Relaxed surfaces of GaFeCoNi (F-43m)

Miller indices refer to the conventional cell with roughly a = 5.7 Å. A slab's termination, or an adsorbate's site, needn't be the most stable one. Unless it was free, the lattice is the bulk crystal's, which may come from another functional.

A (110) slab (5 Co, 5 Fe, 5 Ga and 5 Ni atoms, net moment 23.6 μB), relaxed in RPBE:
20
Lattice="4.1095 0 0 0 5.8117 0 0 0 22.359" pbc="T T F"
Ga 0 5.809 6.883
Fe 0 2.901 7.09
Co 2.055 1.428 7.187
Ni 2.055 4.361 7.189
Fe 2.055 0.01 9.128
Ni 0 1.441 9.119
Ga 2.055 2.906 9.143
Co 0 4.38 9.11
Ga 0 0.003 11.18
Co 2.055 1.466 11.18
Fe 0 2.913 11.18
Ni 2.055 4.361 11.18
Fe 2.055 0.01 13.231
Ni 0 1.441 13.24
Ga 2.055 2.906 13.216
Co 0 4.38 13.249
Co 2.055 1.428 15.172
Ni 2.055 4.361 15.17
Fe 0 2.901 15.269
Ga 0 5.809 15.477

A (110) slab with C added as an adsorbate (1 C, 10 Co, 10 Fe, 10 Ga and 10 Ni atoms, net moment 45.6 μB), relaxed in RPBE with the first 24 atoms held:
41
Lattice="4.1095 5.8117 0 -4.1095 5.8117 0 0 0 22.359" pbc="T T F"
Ga 0 5.809 5.633
Ga 0 11.621 5.633
Fe 0 2.901 5.84
Fe 0 8.712 5.84
Ni -2.055 4.361 5.939
Ni 2.055 4.361 5.939
Co -2.055 7.24 5.937
Co 2.055 7.24 5.937
Ni 0 1.441 7.869
Ga -2.055 2.906 7.893
Ga 2.055 2.906 7.893
Co 0 4.38 7.86
Fe -2.055 5.821 7.878
Fe 2.055 5.821 7.878
Ni 0 7.252 7.869
Co 0 10.192 7.86
Ga 0 0.003 9.93
Fe 0 2.913 9.93
Ni -2.055 4.361 9.93
Ni 2.055 4.361 9.93
Ga 0 5.815 9.93
Co -2.055 7.277 9.93
Co 2.055 7.277 9.93
Fe 0 8.725 9.93
Ni 0.028 1.454 11.998
Ga -2.055 2.906 11.953
Ga 2.055 2.914 11.993
Co 0.022 4.368 12.017
Fe -2.055 5.764 11.954
Fe 2.055 5.864 11.973
Ni -0.028 7.266 11.998
Co -0.022 10.18 12.017
Ni -2.055 4.288 13.918
Co -2.055 7.043 13.932
Co 2.055 7.335 13.918
Ni 2.055 4.647 14.043
Fe 0.108 2.907 14.087
Fe -0.108 8.719 14.087
Ga 0.013 0.032 14.215
Ga -0.013 5.844 14.215
C -2.055 8.709 14.57

A (110) slab with O added as an adsorbate (10 Co, 10 Fe, 10 Ga, 10 Ni and 1 O atoms, net moment 47.2 μB), relaxed in RPBE with the first 24 atoms held:
41
Lattice="4.1095 5.8117 0 -4.1095 5.8117 0 0 0 22.359" pbc="T T F"
Ga 0 5.809 5.633
Ga 0 11.621 5.633
Fe 0 2.901 5.84
Fe 0 8.712 5.84
Ni -2.055 4.361 5.939
Ni 2.055 4.361 5.939
Co -2.055 7.24 5.937
Co 2.055 7.24 5.937
Ni 0 1.441 7.869
Ga -2.055 2.906 7.893
Ga 2.055 2.906 7.893
Co 0 4.38 7.86
Fe -2.055 5.821 7.878
Fe 2.055 5.821 7.878
Ni 0 7.252 7.869
Co 0 10.192 7.86
Ga 0 0.003 9.93
Fe 0 2.913 9.93
Ni -2.055 4.361 9.93
Ni 2.055 4.361 9.93
Ga 0 5.815 9.93
Co -2.055 7.277 9.93
Co 2.055 7.277 9.93
Fe 0 8.725 9.93
Ni 0.017 1.467 11.999
Ga -2.055 2.908 11.956
Ga 2.055 2.906 11.961
Co 0.018 4.351 12.013
Fe -2.055 5.787 11.975
Fe 2.055 5.849 11.974
Ni -0.017 7.279 11.999
Co -0.018 10.163 12.013
Ni -2.055 4.298 13.925
Co 2.055 7.314 13.921
Ni 2.055 4.568 13.962
Co -2.055 7.088 13.954
Fe 0.093 2.899 14.131
Fe -0.093 8.711 14.131
Ga 0.005 0.011 14.18
Ga -0.005 5.823 14.18
O -2.055 8.704 14.937

A (110) slab with O added as an adsorbate (10 Co, 10 Fe, 10 Ga, 10 Ni and 1 O atoms, net moment 47.3 μB), relaxed in RPBE with the first 24 atoms held:
41
Lattice="4.1095 5.8117 0 -4.1095 5.8117 0 0 0 22.359" pbc="T T F"
Ga 0 5.809 5.633
Ga 0 11.621 5.633
Fe 0 2.901 5.84
Fe 0 8.712 5.84
Ni -2.055 4.361 5.939
Ni 2.055 4.361 5.939
Co -2.055 7.24 5.937
Co 2.055 7.24 5.937
Ni 0 1.441 7.869
Ga -2.055 2.906 7.893
Ga 2.055 2.906 7.893
Co 0 4.38 7.86
Fe -2.055 5.821 7.878
Fe 2.055 5.821 7.878
Ni 0 7.252 7.869
Co 0 10.192 7.86
Ga 0 0.003 9.93
Fe 0 2.913 9.93
Ni -2.055 4.361 9.93
Ni 2.055 4.361 9.93
Ga 0 5.815 9.93
Co -2.055 7.277 9.93
Co 2.055 7.277 9.93
Fe 0 8.725 9.93
Ga -2.032 2.9 11.94
Ni 0.001 1.431 11.988
Co 0.009 4.371 12.002
Fe -2.046 5.833 12.013
Fe 2.069 5.83 11.961
Ni -0.002 7.261 11.998
Ga -2.057 8.706 11.973
Co 0.014 10.19 11.999
Ni -2.005 4.3 13.902
Ni 2.052 4.398 13.894
Co 2.011 7.249 13.901
Co -1.974 7.279 13.98
Fe 0.03 8.715 14.019
Fe 0.033 2.932 14.102
Ga 0.008 5.803 14.214
Ga 0.004 11.468 14.273
O 0.619 1.488 15.17

A (110) slab (10 Co, 10 Fe, 10 Ga and 10 Ni atoms, net moment 47.6 μB), relaxed in RPBE with the first 24 atoms held:
40
Lattice="4.1095 5.8117 0 -4.1095 5.8117 0 0 0 22.359" pbc="T T F"
Ga 0 5.809 5.633
Ga 0 11.621 5.633
Fe 0 2.901 5.84
Fe 0 8.712 5.84
Ni -2.055 4.361 5.939
Ni 2.055 4.361 5.939
Co -2.055 7.24 5.937
Co 2.055 7.24 5.937
Ni 0 1.441 7.869
Ga -2.055 2.906 7.893
Ga 2.055 2.906 7.893
Co 0 4.38 7.86
Fe -2.055 5.821 7.878
Fe 2.055 5.821 7.878
Ni 0 7.252 7.869
Co 0 10.192 7.86
Ga 0 0.003 9.93
Fe 0 2.913 9.93
Ni -2.055 4.361 9.93
Ni 2.055 4.361 9.93
Ga 0 5.815 9.93
Co -2.055 7.277 9.93
Co 2.055 7.277 9.93
Fe 0 8.725 9.93
Ni 0 1.439 11.992
Ga -2.055 2.905 11.97
Co 0 4.379 12
Fe -2.055 5.821 11.981
Fe 2.055 5.822 11.982
Ni 0 7.251 11.992
Ga -2.055 8.716 11.971
Co 0 10.191 12
Ni -2.055 4.363 13.923
Ni 2.055 4.364 13.922
Co -2.055 7.233 13.927
Co 2.055 7.236 13.928
Fe 0 2.9 14.02
Fe 0 8.712 14.02
Ga 0 5.807 14.235
Ga 0 11.619 14.235
